Relaxed structures: I4/mcm Ta2B(001) on P4/nmm LaCuOS(001)

1 cell of Ta2B(001) on 2 of LaCuOS(001), with [100] along [110]; the film is strained by −2.8% and −2.8% in the plane and +2.4% along its normal. The learned potential PET-MAD placed the film on the substrate, for up to three pairs of terminations. DFT then relaxed up to 6 Å on each side of the interface, with the rest of the substrate held and the rest of the film rigid, and the same atoms of each slab alone.

The interface (10 B, 12 Cu, 12 La, 12 O, 12 S and 20 Ta atoms), relaxed in r2SCAN+rVV10:
78
Lattice="3.9645 3.9645 0 -3.9645 3.9645 0 0 0 50.4" pbc="T T F"
Cu -0.006 3.955 6.722
Cu -0.006 7.919 6.722
S 0.002 1.972 7.506
S 0.002 5.936 7.506
La -1.98 3.966 9.258
La 1.984 3.966 9.258
O -1.981 1.983 10.516
O -3.962 3.965 10.497
O 0.003 3.965 10.497
O -1.981 5.948 10.516
La 0.002 1.982 11.776
La 0.002 5.947 11.776
S -1.982 3.965 13.37
S 1.982 3.965 13.37
Cu 0 0 14.717
Cu -1.982 1.982 14.717
Cu 1.982 1.982 14.717
Cu 0 3.965 14.717
S 0 1.982 16.065
S 0 5.947 16.065
La -1.982 3.965 17.683
La 1.982 3.965 17.683
O 0 0 18.949
O -1.982 1.982 18.949
O 1.982 1.982 18.949
O 0 3.965 18.949
La 0 1.982 20.215
La 0 5.947 20.215
S -1.982 3.965 21.834
S 1.982 3.965 21.834
Cu 0 0 23.182
Cu -1.982 1.982 23.182
Cu 1.982 1.982 23.182
Cu 0 3.965 23.182
S 0 1.982 24.529
S 0 5.947 24.529
La -1.994 3.964 26.134
La 1.98 3.964 26.135
O 1.975 1.982 27.414
O -0.008 3.964 27.376
O 3.958 3.964 27.404
O 1.975 5.947 27.414
La -0.009 1.992 28.667
La -0.008 5.936 28.667
S -1.93 3.962 30.301
S 1.913 3.964 30.292
Cu 1.96 1.987 31.382
Cu 1.958 5.939 31.385
Ta -1.37 3.964 33.015
Ta 1.316 3.961 33.032
Ta -0.021 1.301 33.215
Ta -0.025 6.624 33.216
B 1.958 1.979 34.395
B 1.958 5.946 34.389
Ta -0.026 2.64 35.601
Ta -2.655 3.961 35.61
Ta 2.606 3.964 35.611
Ta -0.024 5.285 35.601
B 1.957 1.98 36.82
B 1.957 5.945 36.826
Ta -0.025 1.315 38.075
Ta -1.341 3.963 38.083
Ta 1.29 3.962 38.082
Ta -0.026 6.61 38.074
B 1.956 1.98 39.28
B 1.957 5.944 39.279
Ta -0.026 2.62 40.565
Ta -2.648 3.962 40.564
Ta 2.596 3.962 40.566
Ta -0.024 5.306 40.564
B 1.958 1.98 41.852
B 1.958 5.944 41.855
Ta -0.025 1.339 43.053
Ta -1.365 3.962 43.052
Ta 1.318 3.963 43.056
Ta -0.025 6.586 43.054
B 1.957 1.978 43.736
B 1.959 5.945 43.738

The strained slab of I4/mcm Ta2B(001) alone (10 B and 20 Ta atoms), relaxed in r2SCAN+rVV10:
30
Lattice="3.9645 3.9645 0 -3.9645 3.9645 0 0 0 24" pbc="T T F"
Ta -0.047 1.31 6.708
Ta -1.36 3.959 6.707
Ta 1.268 3.961 6.708
Ta -0.045 6.61 6.708
B 1.936 1.978 7.86
B 1.936 5.942 7.864
Ta -0.045 2.625 9.164
Ta -2.676 3.961 9.164
Ta 2.584 3.96 9.164
Ta -0.046 5.295 9.164
B 1.936 1.978 10.382
B 1.936 5.942 10.38
Ta -0.046 1.306 11.635
Ta -1.356 3.96 11.635
Ta 1.265 3.96 11.634
Ta -0.046 6.614 11.634
B 1.936 1.978 12.833
B 1.937 5.942 12.832
Ta -0.047 2.618 14.118
Ta -2.668 3.96 14.117
Ta 2.576 3.96 14.118
Ta -0.045 5.303 14.117
B 1.938 1.978 15.405
B 1.937 5.941 15.407
Ta -0.045 1.337 16.606
Ta -1.385 3.959 16.605
Ta 1.297 3.96 16.609
Ta -0.045 6.583 16.606
B 1.937 1.975 17.289
B 1.939 5.943 17.291

The interface (10 B, 12 Cu, 12 La, 12 O, 12 S and 20 Ta atoms), relaxed in r2SCAN+rVV10:
78
Lattice="3.9645 3.9645 0 -3.9645 3.9645 0 0 0 50.4" pbc="T T F"
Cu -0.006 3.955 6.556
Cu -0.006 7.919 6.556
S 0.002 1.972 7.341
S 0.002 5.936 7.341
La -1.98 3.966 9.093
La 1.984 3.966 9.093
O -3.962 3.965 10.332
O 0.003 3.965 10.332
O -1.981 1.983 10.35
O -1.981 5.948 10.35
La 0.002 1.982 11.611
La 0.002 5.947 11.611
S -1.982 3.965 13.204
S 1.982 3.965 13.204
Cu 0 0 14.552
Cu -1.982 1.982 14.552
Cu 1.982 1.982 14.552
Cu 0 3.965 14.552
S 0 1.982 15.899
S 0 5.947 15.899
La -1.982 3.965 17.518
La 1.982 3.965 17.518
O 0 0 18.784
O -1.982 1.982 18.784
O 1.982 1.982 18.784
O 0 3.965 18.784
La 0 1.982 20.05
La 0 5.947 20.05
S -1.982 3.965 21.668
S 1.982 3.965 21.668
Cu 0 0 23.016
Cu -1.982 1.982 23.016
Cu 1.982 1.982 23.016
Cu 0 3.965 23.016
S 0 1.982 24.364
S 0 5.947 24.364
La -1.98 3.959 25.966
La 1.985 3.971 25.984
O 1.975 1.977 27.235
O -3.955 3.973 27.234
O -0.005 3.958 27.233
O -1.969 1.988 27.264
La -0.009 5.947 28.462
La 0.014 1.984 28.551
S 1.991 3.891 30.119
S -1.962 4.106 30.283
Cu 1.712 5.967 31.07
Cu -1.35 6.025 31.464
B -1.246 1.832 32.766
Ta -1.899 3.914 33.12
Ta 0.757 2.518 33.411
Ta 3.316 3.783 33.358
Ta 0.605 5.172 33.404
B -1.32 1.892 34.484
B -1.302 5.822 34.802
Ta 0.624 1.198 35.842
Ta -0.649 3.792 35.831
Ta 0.739 6.49 35.845
Ta 2.006 3.901 35.856
B -1.298 5.827 36.9
B -1.294 1.863 37.204
Ta 0.686 2.518 38.317
Ta -1.952 3.844 38.316
Ta 3.326 3.843 38.317
Ta 0.688 5.168 38.316
B -1.295 1.86 39.456
B -1.295 5.825 39.609
Ta 0.66 1.222 40.806
Ta -0.657 3.815 40.807
Ta 2.03 3.871 40.807
Ta 0.715 6.463 40.807
B -1.294 5.824 41.948
B -1.293 1.861 42.148
Ta 0.733 2.501 43.275
Ta 3.311 3.8 43.276
Ta -1.933 3.889 43.279
Ta 0.644 5.186 43.274
B -1.296 1.859 43.922

The strained slab of I4/mcm Ta2B(001) alone (10 B and 20 Ta atoms), relaxed in r2SCAN+rVV10:
30
Lattice="3.9645 3.9645 0 -3.9645 3.9645 0 0 0 25.6" pbc="T T F"
B -1.301 1.861 7.151
Ta 0.74 2.499 7.85
Ta 3.302 3.785 7.85
Ta -1.939 3.902 7.851
Ta 0.624 5.188 7.85
B -1.301 1.861 8.939
B -1.301 5.826 9.252
Ta 0.623 1.201 10.33
Ta -0.64 3.785 10.33
Ta 2.004 3.902 10.33
Ta 0.74 6.486 10.33
B -1.301 5.826 11.379
B -1.3 1.861 11.684
Ta 0.681 2.518 12.801
Ta -1.958 3.844 12.8
Ta 3.321 3.843 12.801
Ta 0.683 5.169 12.8
B -1.301 1.86 13.94
B -1.3 5.825 14.092
Ta 0.654 1.223 15.291
Ta -0.663 3.815 15.291
Ta 2.025 3.871 15.291
Ta 0.71 6.464 15.291
B -1.3 5.825 16.432
B -1.299 1.861 16.633
Ta 0.727 2.501 17.759
Ta 3.305 3.8 17.76
Ta -1.939 3.89 17.763
Ta 0.638 5.186 17.758
B -1.301 1.86 18.405

The interface (10 B, 12 Cu, 12 La, 12 O, 12 S and 20 Ta atoms), relaxed in r2SCAN+rVV10:
78
Lattice="3.9645 3.9645 0 -3.9645 3.9645 0 0 0 50.4" pbc="T T F"
Cu -0.006 3.955 6.749
Cu -0.006 7.919 6.749
S 0.002 1.972 7.533
S 0.002 5.936 7.533
La -1.98 3.966 9.285
La 1.984 3.966 9.285
O -1.981 1.983 10.543
O -3.962 3.965 10.524
O 0.003 3.965 10.524
O -1.981 5.948 10.543
La 0.002 1.982 11.803
La 0.002 5.947 11.803
S -1.982 3.965 13.396
S 1.982 3.965 13.396
Cu 0 0 14.744
Cu -1.982 1.982 14.744
Cu 1.982 1.982 14.744
Cu 0 3.965 14.744
S 0 1.982 16.092
S 0 5.947 16.092
La -1.982 3.965 17.71
La 1.982 3.965 17.71
O 0 0 18.976
O -1.982 1.982 18.976
O 1.982 1.982 18.976
O 0 3.965 18.976
La 0 1.982 20.242
La 0 5.947 20.242
S -1.982 3.965 21.86
S 1.982 3.965 21.86
Cu 0 0 23.208
Cu -1.982 1.982 23.208
Cu 1.982 1.982 23.208
Cu 0 3.965 23.208
S 0 1.982 24.556
S 0 5.947 24.556
La -1.979 3.975 26.195
La 1.982 3.967 26.199
O -1.988 1.99 27.45
O -3.959 3.967 27.428
O 0.001 3.976 27.439
O -1.975 5.953 27.468
La -0.01 1.987 28.696
La 0.006 5.958 28.761
S 2.068 4.026 30.3
S -1.949 3.977 30.4
Cu 1.59 2.203 31.51
Cu -1.835 2.015 31.6
B 0.621 1.221 33.044
B 0.668 5.203 33.047
Ta -2.66 3.212 33.793
Ta -0.021 3.212 33.751
Ta 2.633 4.463 33.77
Ta -1.311 5.806 33.826
B 0.637 1.242 34.947
B 0.685 5.191 34.962
Ta -1.323 1.883 36.262
Ta 1.314 3.205 36.269
Ta -1.328 4.529 36.272
Ta -0.002 7.175 36.275
B 0.657 1.223 37.523
B 0.657 5.186 37.514
Ta -2.651 3.204 38.748
Ta -0.001 3.205 38.747
Ta 2.64 4.53 38.747
Ta -1.326 5.844 38.748
B 0.657 1.221 39.97
B 0.657 5.186 39.967
Ta -1.326 1.854 41.233
Ta 1.289 3.204 41.234
Ta -1.324 4.554 41.234
Ta 0.024 7.168 41.233
B 0.659 1.221 42.488
B 0.658 5.185 42.493
Ta -2.661 3.204 43.668
Ta 0.012 3.203 43.667
Ta 2.643 4.543 43.667
Ta -1.325 5.832 43.668

The strained slab of I4/mcm Ta2B(001) alone (10 B and 20 Ta atoms), relaxed in r2SCAN+rVV10:
30
Lattice="3.9645 3.9645 0 -3.9645 3.9645 0 0 0 24" pbc="T T F"
B 0.67 1.234 6.71
B 0.67 5.199 6.71
Ta -2.632 3.217 7.416
Ta 0.007 3.216 7.416
Ta 2.652 4.536 7.416
Ta -1.313 5.862 7.416
B 0.67 1.234 8.603
B 0.67 5.199 8.602
Ta -1.313 1.894 9.898
Ta 1.33 3.217 9.898
Ta -1.312 4.539 9.898
Ta 0.01 7.181 9.898
B 0.67 1.234 11.146
B 0.67 5.199 11.148
Ta -2.638 3.216 12.374
Ta 0.012 3.217 12.372
Ta 2.653 4.542 12.373
Ta -1.313 5.856 12.373
B 0.67 1.233 13.595
B 0.67 5.198 13.593
Ta -1.313 1.866 14.858
Ta 1.303 3.216 14.859
Ta -1.311 4.566 14.859
Ta 0.037 7.18 14.859
B 0.672 1.233 16.114
B 0.671 5.197 16.119
Ta -2.648 3.216 17.294
Ta 0.025 3.215 17.293
Ta 2.656 4.555 17.293
Ta -1.312 5.844 17.293
